Relaxed structures from a DFT study of these cases:
- the reaction Zr* + CH3COOH(g) → Zr(CH3COO)* + H* (on O) at a top Zr atom (originally bonded to 6 O) on bare monoclinic ZrO2(-111)
- a top Zr atom (originally bonded to 6 O) carrying 1 CH3COO (the surface has 1 H on its O atoms) on bare monoclinic ZrO2(-111)

They can include metastable forms and reference structures, such as a clean host or a free molecule. Learned potentials proposed many of the starting structures, and made any amorphous part.

A slab (C2H4O74Zr36), relaxed in r2SCAN+rVV10 with the first 36 atoms held:
116
Lattice="11.9703 0 0 -4.9808 11.1149 0 0 0 27.5" pbc="T T F"
O 8.003 3.232 6
O 2.352 6.937 6
O -3.298 10.642 6
O 10.682 0.442 6.446
O 5.031 4.147 6.446
O -0.619 7.852 6.446
O 4.436 0.532 6.537
O -1.214 4.237 6.537
O 5.106 7.942 6.537
O 8.232 0.659 6.926
Zr 9.528 2.347 6.899
O 2.582 4.364 6.926
Zr 3.877 6.052 6.899
O -3.069 8.069 6.926
Zr -1.773 9.757 6.899
O 1.8 2.027 7.142
O 8.12 5.732 7.142
O 2.47 9.437 7.142
Zr 3.832 2.599 7.155
Zr -1.819 6.304 7.155
Zr 4.501 10.009 7.155
Zr 6.307 0.128 7.431
Zr 0.589 0.353 7.428
Zr 0.657 3.833 7.431
Zr 6.909 4.058 7.428
Zr 6.976 7.538 7.431
Zr 1.258 7.763 7.428
O 5.876 2.143 7.948
O 0.226 5.848 7.948
O 6.546 9.553 7.948
O -0.562 2.257 8.149
O 5.758 5.962 8.149
O 0.108 9.667 8.149
O 8.593 3.098 8.498
O 2.943 6.803 8.498
O -2.708 10.508 8.498
O 3.779 2.967 9.128
O -1.877 6.649 9.138
O 4.441 10.377 9.141
O 6.7 0.211 9.514
O 1.037 3.919 9.515
O 7.365 7.628 9.508
O 0.245 0.313 9.739
O 6.557 4.007 9.738
O 0.917 7.718 9.734
Zr -0.109 5.773 10.047
Zr 6.204 9.487 10.042
Zr 5.557 2.065 10.056
O 4.257 0.464 10.179
O 4.916 7.886 10.177
Zr -0.288 2.305 10.331
O -1.396 4.176 10.253
Zr 6.049 5.999 10.289
Zr 0.397 9.702 10.288
Zr 8.601 3.589 10.529
Zr 2.972 7.325 10.516
Zr -2.675 11.006 10.484
O 9.74 1.726 10.601
O 4.104 5.429 10.632
O -1.562 9.132 10.591
Zr 2.807 3.843 10.732
Zr -2.856 7.54 10.75
Zr 8.439 0.146 10.784
O 1.791 1.885 11.062
O 8.105 5.59 11.067
O 2.453 9.305 11.083
O 7.307 1.984 11.304
O 1.651 5.693 11.29
O -4.002 9.402 11.291
O 4.501 2.878 11.637
O -1.069 6.675 11.656
O 5.241 10.361 11.663
O 6.1 6.609 12.284
O 0.416 10.206 12.313
O -0.22 2.741 12.384
O -2.383 11.069 12.626
O 8.953 3.643 12.697
O 3.256 7.349 12.656
O 2.464 3.751 12.842
O -3.182 7.477 12.838
O 8.09 0.062 12.884
Zr 1.523 1.769 13.249
O 6.468 3.921 13.306
Zr 7.735 5.551 13.349
Zr 2.033 5.764 13.367
Zr 2.121 9.256 13.381
Zr -3.601 9.474 13.372
Zr 7.714 2.09 13.492
Zr 4.519 3.321 13.603
Zr -1.129 7.031 13.629
Zr 5.211 10.707 13.637
O 0.294 0.172 13.744
O 0.908 7.569 13.691
O 5.761 1.576 13.9
O 0.103 5.21 13.869
Zr 5.136 7.27 13.892
O 6.469 8.937 13.917
Zr -0.487 10.981 13.912
Zr -1.279 3.615 13.961
O 9.734 1.557 14.116
O 3.306 1.735 14.344
O 3.902 5.364 14.253
O -2.344 5.525 14.302
O -1.734 9.09 14.262
O 3.994 9.155 14.358
O 6.625 6.312 14.795
O 1.025 10.095 14.814
O 0.491 2.707 14.889
O 7.916 3.049 15.453
H 0.362 2.24 15.718
O 10.025 3.444 16.067
C 8.813 3.243 16.335
C 8.366 3.262 17.764
H 7.745 4.149 17.908
H 7.74 2.393 17.963
H 9.214 3.296 18.442

A slab (C2H4O74Zr36), relaxed in r2SCAN+rVV10 with the first 36 atoms held:
116
Lattice="11.9703 0 0 -4.9808 11.1149 0 0 0 27.5" pbc="T T F"
O 8.003 3.232 6
O 2.352 6.937 6
O -3.298 10.642 6
O 10.682 0.442 6.446
O 5.031 4.147 6.446
O -0.619 7.852 6.446
O 4.436 0.532 6.537
O -1.214 4.237 6.537
O 5.106 7.942 6.537
O 8.232 0.659 6.926
Zr 9.528 2.347 6.899
O 2.582 4.364 6.926
Zr 3.877 6.052 6.899
O -3.069 8.069 6.926
Zr -1.773 9.757 6.899
O 1.8 2.027 7.142
O 8.12 5.732 7.142
O 2.47 9.437 7.142
Zr 3.832 2.599 7.155
Zr -1.819 6.304 7.155
Zr 4.501 10.009 7.155
Zr 6.307 0.128 7.431
Zr 0.589 0.353 7.428
Zr 0.657 3.833 7.431
Zr 6.909 4.058 7.428
Zr 6.976 7.538 7.431
Zr 1.258 7.763 7.428
O 5.876 2.143 7.948
O 0.226 5.848 7.948
O 6.546 9.553 7.948
O -0.562 2.257 8.149
O 5.758 5.962 8.149
O 0.108 9.667 8.149
O 8.593 3.098 8.498
O 2.943 6.803 8.498
O -2.708 10.508 8.498
O 3.78 2.967 9.13
O -1.881 6.644 9.139
O 4.438 10.364 9.141
O 6.699 0.209 9.512
O 1.038 3.925 9.514
O 7.363 7.615 9.513
O 0.243 0.308 9.746
O 6.566 4.013 9.736
O 0.911 7.713 9.729
Zr 6.207 9.487 10.042
Zr 5.561 2.065 10.054
Zr -0.113 5.767 10.051
O 4.259 0.471 10.198
O -1.397 4.17 10.243
O 4.92 7.88 10.206
Zr -0.273 2.301 10.333
Zr 6.035 5.995 10.289
Zr 0.397 9.702 10.284
Zr 8.616 3.558 10.518
Zr 2.96 7.318 10.503
Zr -2.681 11.026 10.511
O 9.74 1.713 10.59
O 4.093 5.435 10.611
O -1.564 9.132 10.581
Zr 2.798 3.832 10.743
Zr -2.842 7.557 10.74
Zr 8.435 0.139 10.785
O 1.8 1.899 11.061
O 8.112 5.569 11.085
O 2.446 9.298 11.077
O 7.305 1.987 11.301
O 1.645 5.693 11.302
O -4.002 9.393 11.289
O 4.543 2.935 11.634
O -1.076 6.67 11.659
O 5.23 10.344 11.662
O 6.099 6.527 12.324
O 0.396 10.182 12.307
O -0.25 2.744 12.353
O 3.274 7.34 12.645
O -2.386 11.04 12.643
O 8.912 3.644 12.714
O -3.198 7.452 12.83
O 8.082 0.051 12.879
O 2.487 3.769 12.858
Zr 7.853 5.476 13.241
Zr 1.434 1.823 13.365
Zr 2.026 5.76 13.383
Zr 2.086 9.277 13.382
Zr -3.607 9.456 13.372
Zr 7.726 2.074 13.522
O 6.493 3.95 13.534
Zr 4.52 3.286 13.602
Zr -1.129 7.028 13.638
Zr 5.21 10.69 13.635
O 0.26 0.115 13.703
O 0.912 7.578 13.659
O 5.744 1.544 13.779
Zr 5.046 7.286 13.83
O 0.119 5.247 13.922
O 6.456 8.852 13.904
Zr -0.526 10.989 13.89
O 9.73 1.529 14.099
Zr -1.157 3.534 14.075
O 3.327 1.74 14.349
O 3.924 5.419 14.296
O -2.351 5.525 14.316
O -1.746 9.057 14.265
O 3.981 9.129 14.345
O 0.453 2.674 14.83
O 1.003 10.108 14.807
O 6.644 6.307 14.929
H 6.369 5.547 15.452
O 7.8 2.725 15.596
O 9.872 3.406 16.074
C 8.728 3.032 16.416
C 8.389 2.976 17.876
H 7.808 2.08 18.091
H 7.761 3.837 18.118
H 9.289 3.016 18.484

A slab (C2H4O74Zr36), relaxed in r2SCAN+rVV10 with the first 36 atoms held:
116
Lattice="11.9703 0 0 -4.9808 11.1149 0 0 0 27.5" pbc="T T F"
O 8.003 3.232 6
O 2.352 6.937 6
O -3.298 10.642 6
O 10.682 0.442 6.446
O 5.031 4.147 6.446
O -0.619 7.852 6.446
O 4.436 0.532 6.537
O -1.214 4.237 6.537
O 5.106 7.942 6.537
O 8.232 0.659 6.926
Zr 9.528 2.347 6.899
O 2.582 4.364 6.926
Zr 3.877 6.052 6.899
O -3.069 8.069 6.926
Zr -1.773 9.757 6.899
O 1.8 2.027 7.142
O 8.12 5.732 7.142
O 2.47 9.437 7.142
Zr 3.832 2.599 7.155
Zr -1.819 6.304 7.155
Zr 4.501 10.009 7.155
Zr 6.307 0.128 7.431
Zr 0.589 0.353 7.428
Zr 0.657 3.833 7.431
Zr 6.909 4.058 7.428
Zr 6.976 7.538 7.431
Zr 1.258 7.763 7.428
O 5.876 2.143 7.948
O 0.226 5.848 7.948
O 6.546 9.553 7.948
O -0.562 2.257 8.149
O 5.758 5.962 8.149
O 0.108 9.667 8.149
O 8.593 3.098 8.498
O 2.943 6.803 8.498
O -2.708 10.508 8.498
O 3.781 2.97 9.13
O -1.88 6.645 9.137
O 4.439 10.365 9.141
O 6.699 0.21 9.512
O 1.039 3.926 9.514
O 7.363 7.616 9.513
O 0.244 0.309 9.746
O 6.565 4.013 9.736
O 0.911 7.713 9.73
Zr -0.113 5.767 10.049
Zr 6.208 9.487 10.041
Zr 5.56 2.067 10.055
O 4.258 0.471 10.192
O -1.399 4.171 10.237
O 4.922 7.878 10.203
Zr -0.273 2.302 10.335
Zr 6.035 5.995 10.291
Zr 0.396 9.703 10.283
Zr 8.617 3.559 10.518
Zr 2.961 7.32 10.503
Zr -2.68 11.028 10.51
O 9.743 1.711 10.594
O 4.094 5.436 10.615
O -1.564 9.133 10.585
Zr 2.799 3.832 10.743
Zr -2.843 7.557 10.738
Zr 8.436 0.138 10.784
O 1.8 1.901 11.06
O 8.108 5.57 11.084
O 2.445 9.3 11.074
O 7.309 1.986 11.297
O 1.645 5.694 11.3
O -4.004 9.396 11.287
O 4.536 2.928 11.636
O -1.08 6.666 11.657
O 5.23 10.331 11.667
O 6.09 6.533 12.335
O 0.398 10.189 12.305
O -0.244 2.759 12.35
O 3.27 7.348 12.64
O -2.377 11.046 12.642
O 8.932 3.644 12.717
O -3.2 7.459 12.825
O 8.084 0.051 12.879
O 2.488 3.775 12.86
Zr 7.851 5.467 13.242
Zr 1.441 1.832 13.361
Zr 2.022 5.768 13.377
Zr 2.087 9.277 13.376
Zr -3.606 9.464 13.365
Zr 7.729 2.074 13.513
O 6.493 3.95 13.468
Zr 4.526 3.302 13.606
Zr -1.133 7.034 13.634
Zr 5.215 10.693 13.638
O 0.259 0.125 13.67
O 0.907 7.584 13.653
O 5.747 1.552 13.782
Zr 5.045 7.278 13.844
O 0.112 5.253 13.923
Zr -0.52 11.002 13.889
O 6.474 8.867 13.983
O 9.736 1.526 14.098
Zr -1.155 3.536 14.077
O 3.33 1.749 14.349
O 3.921 5.434 14.279
O -2.363 5.549 14.333
O -1.756 9.06 14.272
O 3.987 9.118 14.339
O 0.451 2.671 14.83
O 1.005 10.109 14.803
O 6.68 6.292 14.924
H 7.192 6.857 15.511
O 7.792 2.71 15.575
O 9.849 3.42 16.065
C 8.705 3.037 16.401
C 8.355 2.962 17.856
H 7.478 3.583 18.045
H 8.075 1.936 18.099
H 9.187 3.281 18.476
